Relaxed structures from a DFT study of interstitial H in amorphous InGaZnO4

They can include metastable forms and reference structures, such as a clean host or a free molecule. Learned potentials proposed many of the starting structures, and made any amorphous part.

A periodic cell (Ga24HIn24O96Zn24, charge +1), relaxed in r2SCAN:
169
Lattice="12.747 0 0 0 12.747 0 0 0 12.747" pbc="T T T"
O 2.582 4.347 0.024
In 8.677 1.819 0.13
O 6.774 2.965 0.111
O 9.941 3.461 0.223
In 7.039 10.171 0.167
O 8.254 12.288 0.25
O 6.781 5.749 0.319
O 10.397 6.92 0.279
O 3.821 6.981 0.324
Zn 5.096 2.049 0.519
O 5.974 8.379 0.592
Ga 9.998 11.503 0.56
O 11.272 0.109 0.683
O 9.037 9.622 0.679
In 3.351 11.631 0.673
In 0.154 3.204 0.8
O 0.951 6.749 1.123
O 1.531 12.638 1.112
Zn 3.895 8.73 1.326
O 12.571 10.301 1.428
O 3.97 0.847 1.531
Zn 6.947 7.139 1.707
Zn 3.37 4.037 1.751
Zn 6.712 4.279 1.797
Zn 10.097 3.983 2.051
Ga 10.326 6.939 2.102
O 8.161 1.719 2.185
O 1.769 2.969 2.224
Zn 12.428 12.207 2.157
O 11.574 2.708 2.346
O 5.069 3.29 2.266
Ga 2.169 1.141 2.382
O 7.024 10.389 2.375
O 3.878 10.483 2.429
O 9.665 11.457 2.513
In 7.801 12.469 2.483
O 11.253 5.479 2.631
O 8.538 7.271 2.727
O 8.315 4.411 2.921
O 10.914 8.463 2.938
In 8.954 9.412 2.855
O 3.407 7.881 3.036
In 1.47 6.901 3.107
Ga 12.364 9.553 3.082
O 6.14 6.09 3.217
Zn 5.057 1.541 3.261
O 2.933 5.277 3.281
Ga 5.469 10.669 3.339
O 0.567 0.828 3.43
O 5.915 12.477 3.617
Ga 4.409 6.47 3.697
O 3.195 1.54 4.03
O 1.064 8.827 3.986
O 11.979 11.123 3.951
Ga 11.901 2.135 4.058
In 8.378 2.561 4.132
H 4.748 3.924 4.136
Ga 7.985 5.887 4.196
Zn 2.966 9.645 4.166
In 2.273 3.525 4.486
O 8.379 0.274 4.585
In 11.411 5.238 4.694
O 5.114 9.578 4.748
In 10.075 11.734 4.652
O 10.253 3.308 4.777
O 6.442 2.012 4.935
O 0.534 6.263 4.896
O 8.963 9.846 4.876
Zn 0.408 12.334 4.907
O 0.236 3.432 4.978
O 4.342 3.936 5.026
O 9.666 6.362 5
O 2.355 11.493 5.001
O 11.261 0.779 5.142
Ga 6.662 0.181 5.425
Ga 3.216 0.322 5.434
O 4.424 6.947 5.465
O 7.613 4.521 5.554
O 7.323 7.208 5.838
Ga 5.735 8.24 5.854
Zn 5.968 3.463 6.079
In 0.564 7.945 6.115
In 9.475 8.178 6.068
O 11.522 8.929 6.128
O 4.856 12.618 6.064
Zn 9.612 3.853 6.625
Zn 3.76 5.559 6.57
O 2.262 9.058 6.633
O 2.269 1.276 6.69
O 2.218 4.203 6.675
Zn 1.86 10.888 6.827
O 10.137 11.688 6.784
O 0.183 11.983 6.815
Ga 0.294 3.789 6.937
O 11.485 4.879 6.859
Ga 7.279 5.698 7.094
Zn 11.699 10.511 7.142
O 7.133 12.224 7.143
In 10.877 0.883 7.272
O 5.545 4.88 7.371
O 9.288 2.134 7.553
O 12.586 2.11 7.589
O 5.528 8.818 7.577
Ga 8.604 11.317 7.746
O 8.401 9.476 7.836
Ga 1.006 0.534 8.015
In 3.079 2.737 8.037
O 10.13 7.218 7.958
O 8.626 4.766 8.062
In 5.206 12.352 8.079
O 3.424 6.77 8.22
O 0.336 7.177 8.274
In 3.598 8.901 8.262
O 4.832 1.714 8.353
Ga 11.584 5.982 8.422
O 2.217 11.877 8.47
O 0.336 4.434 8.828
O 6.985 6.752 8.78
Zn 9.977 8.954 8.921
O 11.64 9.947 9.047
O 11.969 0.297 9.216
In 1.813 5.817 9.197
In 5.086 5.874 9.22
O 4.607 10.692 9.226
In 6.827 8.875 9.315
O 1.78 1.728 9.395
In 8.736 2.877 9.436
O 3.372 4.335 9.404
O 9.382 11.743 9.363
In 8.923 6.287 9.586
Zn 0.241 8.589 9.732
O 2.14 9.331 9.772
In 12.591 2.504 9.891
O 6.684 3.328 9.961
O 6.083 0.132 10.085
Ga 5.581 1.911 10.052
Ga 11.232 11.524 10.054
O 10.712 3.142 10.163
O 10.949 5.942 10.188
Ga 2.058 11.177 10.159
O 8.838 8.262 10.404
O 5.052 7.867 10.544
Zn 8.074 12.269 10.701
O 6.928 10.438 10.772
O 8.553 1.374 10.891
Ga 5.17 11.426 10.869
O 8.64 4.754 10.984
O 1.964 6.774 11.016
O 0.462 11.328 11.113
Zn 2.507 1.279 11.182
O 5.277 5.228 11.182
O 3.234 12.17 11.217
Zn 3.696 4.014 11.274
Zn 3.181 8.393 11.254
O 4.285 2.151 11.417
Ga 10.553 4.451 11.482
Ga 6.945 4.357 11.628
O 12.327 8.388 11.558
O 10.528 10.818 11.628
O 0.693 1.907 11.874
In 10.215 8.709 11.938
O 12.319 4.666 12.209
Ga 5.456 6.891 12.195
Zn 0.119 0.064 12.346
Zn 12.267 6.603 12.446
Zn 0.644 9.755 12.56
Ga 2.232 6.143 12.722
O 2.656 9.637 12.692
O 5.303 11.332 12.692

A periodic cell (Ga24HIn24O96Zn24, charge +1), relaxed in HSE06:
169
Lattice="12.747 0 0 0 12.747 0 0 0 12.747" pbc="T T T"
O 2.632 4.362 0.019
In 8.659 1.828 0.128
O 6.771 2.967 0.107
O 9.92 3.459 0.224
In 7.027 10.167 0.162
O 6.757 5.742 0.317
O 3.809 7.018 0.256
O 10.398 6.952 0.299
O 8.248 12.294 0.254
Zn 5.084 2.05 0.516
O 5.982 8.373 0.585
Ga 9.985 11.514 0.552
O 11.281 0.087 0.691
O 9.023 9.635 0.67
In 3.358 11.628 0.67
In 0.144 3.184 0.795
O 0.968 6.724 1.142
O 1.551 12.644 1.105
Zn 3.9 8.733 1.317
O 3.976 0.836 1.544
O 12.622 10.293 1.459
Zn 6.944 7.124 1.706
Zn 3.356 4.041 1.767
Zn 6.706 4.271 1.793
Zn 10.099 3.991 2.044
Ga 10.315 6.954 2.118
O 8.159 1.706 2.178
O 1.762 2.96 2.203
Zn 12.442 12.191 2.156
O 11.58 2.716 2.345
O 5.061 3.283 2.258
Ga 2.173 1.142 2.378
O 7.026 10.395 2.37
O 3.895 10.485 2.43
O 9.659 11.455 2.51
In 7.808 12.464 2.482
O 11.225 5.49 2.649
O 8.531 7.287 2.728
In 8.952 9.422 2.846
O 8.303 4.406 2.928
O 10.908 8.482 2.932
O 3.41 7.862 3.017
In 1.477 6.9 3.117
Ga 12.366 9.551 3.099
O 6.137 6.096 3.228
Zn 5.052 1.534 3.262
O 2.925 5.274 3.305
Ga 5.481 10.668 3.347
O 0.572 0.824 3.423
O 5.931 12.473 3.623
Ga 4.408 6.469 3.711
O 3.186 1.548 4.037
Ga 11.915 2.135 4.049
O 1.074 8.821 3.989
O 11.972 11.118 3.962
In 8.395 2.549 4.107
H 4.74 3.911 4.12
Zn 2.963 9.661 4.131
Ga 7.984 5.887 4.197
In 2.279 3.522 4.499
O 8.387 0.272 4.572
In 10.075 11.734 4.647
In 11.399 5.24 4.699
O 5.122 9.573 4.747
O 10.244 3.311 4.773
O 6.476 2.025 4.927
O 0.508 6.284 4.889
O 8.983 9.842 4.865
Zn 0.407 12.333 4.901
O 0.246 3.429 4.974
O 4.35 3.931 5.012
O 9.663 6.376 4.991
O 2.367 11.503 5.009
O 11.256 0.786 5.128
Ga 6.674 0.198 5.419
Ga 3.22 0.333 5.444
O 4.417 6.951 5.471
O 7.627 4.546 5.568
O 7.32 7.22 5.851
Ga 5.729 8.24 5.866
Zn 5.986 3.501 6.045
In 0.559 7.943 6.125
In 9.484 8.18 6.055
O 11.526 8.921 6.146
O 4.867 12.655 6.068
Zn 9.598 3.853 6.628
Zn 3.762 5.561 6.588
O 2.274 1.266 6.71
O 2.226 4.182 6.67
O 2.228 9.055 6.681
Zn 1.859 10.895 6.824
O 10.131 11.703 6.778
O 0.176 11.984 6.805
Ga 0.296 3.78 6.935
O 11.492 4.874 6.853
Ga 7.289 5.714 7.104
Zn 11.687 10.519 7.145
O 7.138 12.23 7.133
In 10.883 0.887 7.252
O 5.553 4.903 7.374
O 9.313 2.138 7.573
O 12.585 2.102 7.583
O 5.511 8.802 7.594
Ga 8.605 11.321 7.741
O 8.395 9.485 7.837
O 10.121 7.212 7.947
Ga 0.994 0.522 8.019
In 3.065 2.729 8.054
O 8.623 4.768 8.073
In 5.227 12.368 8.072
O 3.41 6.771 8.235
O 0.33 7.162 8.28
In 3.589 8.9 8.274
O 4.809 1.704 8.381
Ga 11.577 5.981 8.409
O 2.175 11.863 8.483
O 0.35 4.415 8.816
O 6.998 6.759 8.789
Zn 9.972 8.943 8.912
O 11.632 9.944 9.047
O 11.959 0.289 9.206
In 1.805 5.806 9.202
In 5.088 5.906 9.208
O 4.594 10.725 9.199
In 6.838 8.868 9.308
O 1.765 1.724 9.396
In 8.752 2.866 9.448
O 3.368 4.339 9.392
O 9.372 11.737 9.36
In 8.931 6.28 9.59
Zn 0.24 8.585 9.742
O 2.151 9.326 9.789
In 12.586 2.491 9.876
O 6.71 3.296 9.973
Ga 11.218 11.519 10.045
O 6.092 0.127 10.086
Ga 5.584 1.903 10.059
O 10.72 3.126 10.18
O 10.945 5.914 10.168
Ga 2.056 11.171 10.17
O 8.861 8.25 10.405
O 5.059 7.865 10.53
Zn 8.073 12.275 10.699
O 6.912 10.416 10.765
O 8.573 1.373 10.902
Ga 5.169 11.418 10.851
O 8.644 4.76 10.988
O 1.928 6.756 11.015
O 5.306 5.237 11.147
O 0.463 11.326 11.117
Zn 2.506 1.277 11.175
O 3.233 12.169 11.217
Zn 3.726 4.026 11.257
Zn 3.171 8.373 11.269
O 4.287 2.154 11.415
Ga 10.556 4.439 11.484
Ga 6.952 4.354 11.62
O 12.315 8.393 11.568
O 10.525 10.822 11.627
O 0.68 1.911 11.868
In 10.211 8.72 11.944
O 12.298 4.668 12.246
Ga 5.464 6.896 12.177
Zn 0.122 0.063 12.348
Zn 12.259 6.611 12.482
Zn 0.643 9.763 12.563
Ga 2.23 6.136 12.716
O 2.661 9.651 12.696
O 5.295 11.317 12.672

A periodic cell (Ga24HIn24O96Zn24, charge -1), relaxed in r2SCAN:
169
Lattice="12.747 0 0 0 12.747 0 0 0 12.747" pbc="T T T"
O 2.565 4.359 0.025
O 3.728 7.174 0.03
In 8.658 1.828 0.113
O 6.781 2.963 0.086
O 9.877 3.491 0.227
In 7.048 10.144 0.154
O 8.257 12.279 0.246
O 6.785 5.754 0.292
O 10.435 6.938 0.281
Zn 5.07 2.075 0.53
O 5.991 8.35 0.587
Ga 10.008 11.516 0.557
In 3.35 11.636 0.643
O 11.288 0.114 0.686
O 9.056 9.636 0.672
In 0.36 3.28 0.786
O 0.99 6.699 1.132
O 1.53 12.661 1.098
Zn 3.816 8.73 1.294
O 12.593 10.322 1.434
O 3.996 0.785 1.504
Zn 6.986 7.108 1.695
Zn 3.484 4.237 1.844
Zn 6.728 4.272 1.801
H 4.407 5.674 1.829
Zn 10.185 3.978 2.027
Ga 10.377 6.957 2.101
O 8.196 1.693 2.173
O 1.922 2.988 2.215
O 5.132 3.203 2.229
Zn 12.469 12.23 2.153
Ga 2.243 1.149 2.348
O 11.709 2.757 2.312
O 7.032 10.374 2.362
O 3.874 10.462 2.408
O 9.676 11.462 2.511
In 7.803 12.456 2.481
O 11.288 5.494 2.638
O 8.6 7.298 2.675
In 8.98 9.412 2.846
O 8.377 4.397 2.89
O 10.956 8.488 2.933
O 3.391 7.81 2.968
Ga 12.414 9.562 3.085
In 1.473 6.828 3.155
Zn 5.121 1.56 3.275
O 6.309 6.111 3.283
Ga 5.467 10.645 3.32
O 0.629 0.851 3.43
Ga 4.448 6.342 3.495
O 2.838 5.197 3.644
O 5.932 12.445 3.627
O 12.013 11.138 3.947
O 3.26 1.48 3.995
Ga 11.953 2.152 4.037
O 1.099 8.813 3.983
In 8.396 2.571 4.101
Zn 2.986 9.585 4.143
Ga 8.02 5.877 4.177
O 8.393 0.28 4.586
In 2.307 3.388 4.569
In 10.099 11.74 4.643
In 11.389 5.232 4.704
O 5.09 9.532 4.71
O 10.28 3.298 4.755
O 6.455 2.028 4.876
O 0.42 6.323 4.904
O 8.976 9.861 4.865
Zn 0.434 12.357 4.909
O 0.262 3.42 5.018
O 9.668 6.389 4.983
O 2.369 11.475 5.007
O 11.286 0.788 5.116
O 4.491 6.833 5.314
Ga 6.674 0.202 5.421
Ga 3.235 0.305 5.419
O 7.64 4.501 5.535
Ga 5.713 8.155 5.792
O 3.968 3.565 5.86
Zn 5.882 3.581 5.882
O 7.367 7.228 5.867
In 9.46 8.193 6.086
O 11.501 8.967 6.14
O 4.873 12.625 6.067
In 0.526 7.946 6.155
Zn 3.749 5.527 6.482
O 2.223 1.308 6.597
Zn 9.589 3.835 6.62
O 2.233 9.056 6.652
Zn 1.86 10.892 6.829
O 10.146 11.701 6.777
O 0.19 12.01 6.824
O 11.401 4.888 6.874
Ga 0.196 3.825 6.99
O 1.923 4.516 7.022
Ga 7.324 5.713 7.098
O 7.146 12.244 7.145
Zn 11.713 10.534 7.168
In 10.888 0.886 7.265
O 5.632 4.966 7.353
O 5.518 8.797 7.504
O 9.287 2.124 7.556
O 12.553 2.125 7.595
Ga 8.615 11.333 7.746
In 3.177 2.844 7.816
O 8.409 9.494 7.834
Ga 1.052 0.597 7.985
O 10.129 7.227 7.987
O 8.65 4.775 8.075
In 5.21 12.355 8.084
O 3.443 6.769 8.161
In 3.611 8.875 8.245
O 0.306 7.164 8.262
O 4.752 1.642 8.42
Ga 11.561 5.957 8.493
O 2.242 11.909 8.453
O 7.019 6.786 8.793
Zn 9.986 8.971 8.935
O 0.128 4.474 8.965
In 1.815 5.7 9.029
O 11.668 9.944 9.061
O 11.969 0.312 9.225
In 5.095 5.882 9.179
O 4.658 10.663 9.201
O 1.801 1.821 9.301
In 6.799 8.889 9.277
In 8.724 2.887 9.439
O 3.439 4.316 9.377
O 9.403 11.731 9.363
In 8.907 6.313 9.619
Zn 0.275 8.518 9.741
O 2.148 9.35 9.752
In 12.581 2.511 9.897
O 6.668 3.313 9.951
O 6.1 0.128 10.104
Ga 5.555 1.904 10.061
Ga 2.058 11.193 10.141
Ga 11.269 11.53 10.062
O 10.684 3.118 10.205
O 10.905 5.984 10.267
O 8.853 8.297 10.421
O 5.091 7.897 10.472
Zn 8.083 12.259 10.696
O 6.951 10.438 10.761
O 8.562 1.36 10.879
O 1.859 6.715 10.891
Ga 5.187 11.409 10.854
Zn 2.541 1.306 11.047
O 8.616 4.745 10.968
O 0.466 11.371 11.098
O 5.27 5.253 11.164
Zn 3.138 8.374 11.208
O 3.255 12.187 11.17
Zn 3.673 4.03 11.256
O 4.284 2.169 11.435
Ga 10.541 4.448 11.501
Ga 6.924 4.36 11.616
O 12.348 8.408 11.567
O 10.555 10.829 11.633
O 0.748 1.928 11.838
In 10.238 8.717 11.938
O 12.301 4.663 12.238
Ga 5.468 6.918 12.15
Zn 0.135 0.119 12.342
Zn 12.287 6.601 12.422
Zn 0.635 9.805 12.544
Ga 2.205 6.146 12.621
O 2.622 9.704 12.652
O 5.295 11.273 12.67

A periodic cell (Ga24HIn24O96Zn24, charge -1), relaxed in HSE06:
169
Lattice="12.747 0 0 0 12.747 0 0 0 12.747" pbc="T T T"
O 2.605 4.365 0.02
O 3.737 7.166 0.03
In 8.642 1.84 0.111
O 6.777 2.962 0.075
In 7.038 10.141 0.147
O 9.863 3.491 0.225
O 8.254 12.289 0.245
O 6.769 5.745 0.291
O 10.443 6.968 0.294
Zn 5.058 2.07 0.521
Ga 9.996 11.526 0.546
O 6.003 8.346 0.575
In 3.36 11.633 0.642
O 11.301 0.087 0.69
O 9.047 9.653 0.658
In 0.345 3.26 0.78
O 1.01 6.681 1.15
O 1.553 12.666 1.089
Zn 3.816 8.723 1.292
O 4.002 0.774 1.521
O 12.655 10.31 1.462
Zn 6.983 7.098 1.694
Zn 6.719 4.265 1.786
Zn 3.473 4.229 1.854
H 4.419 5.687 1.856
Zn 10.182 3.982 2.023
Ga 10.368 6.97 2.11
Zn 12.488 12.21 2.147
O 8.193 1.683 2.165
O 1.905 2.98 2.188
O 5.125 3.196 2.212
Ga 2.245 1.155 2.346
O 11.707 2.759 2.31
O 7.035 10.382 2.353
O 3.893 10.462 2.407
O 9.669 11.463 2.507
In 7.808 12.453 2.478
O 11.256 5.5 2.653
O 8.598 7.319 2.667
In 8.982 9.421 2.835
O 8.356 4.389 2.896
O 10.952 8.504 2.921
O 3.386 7.809 2.973
Ga 12.416 9.559 3.101
In 1.481 6.827 3.167
Zn 5.111 1.56 3.276
O 6.313 6.139 3.304
Ga 5.48 10.643 3.325
O 0.63 0.842 3.42
Ga 4.447 6.346 3.506
O 5.946 12.442 3.628
O 2.832 5.191 3.655
O 3.248 1.504 4.004
Ga 11.968 2.149 4.025
O 1.101 8.805 3.992
O 12.002 11.132 3.955
In 8.402 2.562 4.082
Zn 2.985 9.598 4.115
Ga 8.012 5.867 4.18
O 8.397 0.282 4.574
In 2.313 3.402 4.603
In 10.095 11.743 4.635
In 11.372 5.235 4.707
O 5.103 9.534 4.714
O 10.264 3.305 4.752
O 6.473 2.037 4.869
O 0.396 6.336 4.894
O 8.997 9.856 4.852
Zn 0.43 12.353 4.901
O 0.27 3.408 5.015
O 9.656 6.396 4.974
O 2.38 11.489 5.012
O 11.279 0.796 5.102
O 4.49 6.836 5.322
Ga 6.679 0.213 5.411
Ga 3.238 0.321 5.425
O 7.636 4.518 5.55
Ga 5.712 8.157 5.802
O 3.976 3.564 5.884
Zn 5.892 3.586 5.892
O 7.367 7.243 5.894
In 9.462 8.191 6.074
O 4.879 12.652 6.067
In 0.517 7.937 6.163
O 11.5 8.954 6.158
Zn 3.763 5.529 6.503
O 2.228 1.305 6.612
Zn 9.573 3.837 6.622
O 2.196 9.056 6.691
Zn 1.857 10.902 6.823
O 10.137 11.717 6.768
O 0.183 12.013 6.813
O 11.404 4.882 6.867
Ga 0.193 3.818 6.989
O 1.919 4.497 7.013
Ga 7.328 5.726 7.109
O 7.148 12.248 7.132
In 10.891 0.891 7.245
Zn 11.699 10.542 7.162
O 5.636 4.988 7.37
O 5.501 8.782 7.521
O 9.308 2.129 7.575
O 12.549 2.119 7.591
Ga 8.614 11.337 7.74
In 3.171 2.84 7.829
O 8.402 9.503 7.834
Ga 1.041 0.591 7.985
O 10.123 7.217 7.976
O 8.645 4.778 8.084
In 5.228 12.368 8.073
O 3.428 6.771 8.178
In 3.597 8.874 8.245
O 0.302 7.152 8.267
O 4.742 1.636 8.432
Ga 11.558 5.95 8.485
O 2.205 11.902 8.461
O 7.029 6.794 8.811
Zn 9.98 8.957 8.921
O 0.132 4.465 8.957
In 1.808 5.694 9.039
O 11.656 9.945 9.054
O 11.961 0.305 9.214
In 5.092 5.913 9.176
O 4.639 10.694 9.177
O 1.789 1.82 9.299
In 6.805 8.88 9.271
In 8.741 2.882 9.449
O 3.432 4.323 9.367
O 9.391 11.732 9.358
In 8.914 6.308 9.621
Zn 0.272 8.524 9.74
O 2.156 9.347 9.758
In 12.579 2.502 9.883
O 6.691 3.287 9.956
Ga 11.253 11.526 10.048
O 6.108 0.123 10.1
Ga 5.562 1.897 10.059
Ga 2.059 11.189 10.144
O 10.695 3.106 10.218
O 10.901 5.96 10.252
O 8.879 8.286 10.423
O 5.091 7.892 10.47
Zn 8.08 12.268 10.693
O 6.934 10.415 10.752
Ga 5.185 11.405 10.836
O 8.575 1.365 10.889
O 1.861 6.697 10.901
Zn 2.541 1.304 11.038
O 8.62 4.747 10.968
O 5.295 5.258 11.137
O 0.472 11.365 11.099
Zn 3.7 4.037 11.242
Zn 3.135 8.362 11.212
O 3.253 12.183 11.171
O 4.287 2.168 11.424
Ga 10.548 4.439 11.5
Ga 6.932 4.356 11.605
O 12.344 8.41 11.57
O 10.555 10.832 11.627
O 0.735 1.93 11.83
In 10.239 8.726 11.94
Ga 5.471 6.916 12.145
Zn 0.143 0.114 12.341
O 12.29 4.664 12.268
Zn 12.289 6.608 12.456
Zn 0.641 9.806 12.544
Ga 2.217 6.137 12.629
O 2.637 9.704 12.655
O 5.295 11.271 12.651

A periodic cell (Ga24HIn24O96Zn24, charge +1), relaxed in r2SCAN:
169
Lattice="12.747 0 0 0 12.747 0 0 0 12.747" pbc="T T T"
O 2.567 4.344 0.041
In 8.797 1.722 0.058
In 7.03 10.108 0.159
O 9.763 3.537 0.269
O 6.787 5.593 0.325
O 10.374 6.947 0.333
O 8.279 12.317 0.283
O 3.838 6.939 0.368
Zn 5.101 2.002 0.455
O 6.064 8.27 0.606
Ga 10.017 11.492 0.585
In 3.348 11.621 0.644
O 11.25 0.157 0.675
O 9.038 9.631 0.701
In 0.345 3.249 0.78
O 0.946 6.73 1.088
O 1.536 12.622 1.133
Zn 3.861 8.71 1.309
O 12.474 10.333 1.385
O 4.006 0.835 1.499
Zn 7.111 3.834 1.607
Zn 7.086 6.956 1.618
Zn 3.473 4.07 1.752
Zn 10.23 4.014 2.047
O 8.105 1.826 2.163
O 1.888 2.967 2.234
O 5.211 3.352 2.18
Ga 10.337 6.978 2.15
Zn 12.433 12.263 2.153
O 11.703 2.767 2.322
O 7.011 10.412 2.345
Ga 2.232 1.125 2.372
O 3.873 10.472 2.41
O 9.637 11.494 2.526
In 7.784 12.529 2.457
O 11.308 5.545 2.677
O 8.508 7.251 2.808
O 8.391 4.459 2.93
H 5.769 5.08 2.879
In 8.897 9.446 2.879
O 3.297 7.909 3.029
O 10.858 8.523 2.967
In 1.375 6.904 3.081
Ga 12.322 9.605 3.062
Zn 5.124 1.644 3.247
O 5.938 6.006 3.159
Ga 5.465 10.681 3.326
O 0.619 0.866 3.438
O 2.948 5.236 3.354
O 5.926 12.49 3.604
Ga 4.25 6.543 3.749
O 1.008 8.854 3.943
O 11.982 11.19 3.919
O 3.275 1.52 3.982
Ga 11.965 2.172 4.053
Zn 2.889 9.694 4.122
In 8.416 2.589 4.173
Ga 8.176 5.886 4.259
In 2.312 3.463 4.488
O 8.383 0.343 4.57
In 10.075 11.779 4.64
In 11.487 5.241 4.735
O 5.145 9.528 4.689
O 10.3 3.347 4.772
O 6.427 2.065 4.868
O 0.558 6.308 4.905
O 8.957 9.884 4.894
Zn 0.407 12.376 4.917
O 0.289 3.459 5.017
O 2.352 11.511 4.994
O 11.276 0.821 5.125
O 9.78 6.413 5.056
Ga 6.652 0.227 5.404
Ga 3.234 0.341 5.408
O 7.615 4.534 5.503
O 4.462 6.942 5.492
O 3.932 3.672 5.787
O 7.371 7.199 5.794
Ga 5.782 8.245 5.845
Zn 5.851 3.597 5.883
O 4.862 12.614 6.044
In 9.506 8.23 6.119
O 11.537 8.982 6.14
In 0.552 7.952 6.163
O 2.228 1.332 6.595
Zn 3.744 5.548 6.593
O 2.251 9.091 6.611
Zn 9.682 3.861 6.662
Zn 1.852 10.921 6.83
O 10.149 11.706 6.764
O 0.184 12.04 6.832
O 11.458 4.92 6.9
Ga 0.228 3.838 7.037
O 1.935 4.55 7.073
Ga 7.314 5.705 7.097
O 7.141 12.239 7.114
Zn 11.719 10.549 7.178
In 10.902 0.88 7.28
O 5.627 4.951 7.366
O 9.312 2.141 7.536
O 12.558 2.14 7.611
O 5.553 8.848 7.551
Ga 8.605 11.308 7.698
In 3.172 2.859 7.809
O 8.415 9.464 7.807
Ga 1.065 0.62 7.985
O 8.662 4.794 8.049
O 10.162 7.249 8.024
In 5.207 12.341 8.063
O 3.455 6.805 8.22
In 3.607 8.908 8.225
O 0.336 7.181 8.289
O 4.754 1.646 8.364
Ga 11.587 5.984 8.537
O 2.237 11.925 8.457
O 7.008 6.792 8.786
O 0.14 4.492 9.02
Zn 9.976 9.004 8.966
In 1.827 5.725 9.078
O 11.669 9.962 9.066
O 11.947 0.32 9.247
In 5.101 5.89 9.209
O 4.627 10.673 9.21
O 1.8 1.833 9.309
In 6.824 8.885 9.314
O 9.385 11.65 9.336
In 8.74 2.863 9.421
O 3.45 4.325 9.373
In 8.914 6.318 9.607
Zn 0.262 8.571 9.738
O 2.145 9.354 9.748
In 12.575 2.508 9.916
O 6.683 3.286 9.898
Ga 5.542 1.901 10.012
O 6.084 0.124 10.084
Ga 2.047 11.192 10.137
Ga 11.237 11.537 10.068
O 10.679 3.109 10.245
O 10.9 5.992 10.309
O 8.831 8.298 10.433
O 5.067 7.86 10.575
Zn 8.062 12.231 10.636
O 8.639 1.295 10.82
O 6.938 10.441 10.773
O 8.606 4.733 10.936
O 2.018 6.728 10.947
Ga 5.17 11.417 10.855
Zn 2.533 1.29 11.043
O 0.471 11.346 11.124
Zn 3.655 4.017 11.245
O 5.28 5.209 11.171
Zn 3.183 8.38 11.2
O 3.24 12.17 11.197
O 4.275 2.162 11.392
Ga 10.501 4.446 11.519
Ga 6.925 4.295 11.564
O 12.333 8.381 11.565
O 10.531 10.829 11.642
O 0.747 1.906 11.857
In 10.224 8.719 11.955
Ga 5.462 6.835 12.208
Zn 0.125 0.093 12.348
O 12.251 4.647 12.281
Zn 12.227 6.585 12.418
Zn 0.633 9.77 12.557
O 6.813 2.792 12.691
Ga 2.237 6.155 12.674
O 2.643 9.607 12.675
O 5.285 11.253 12.674
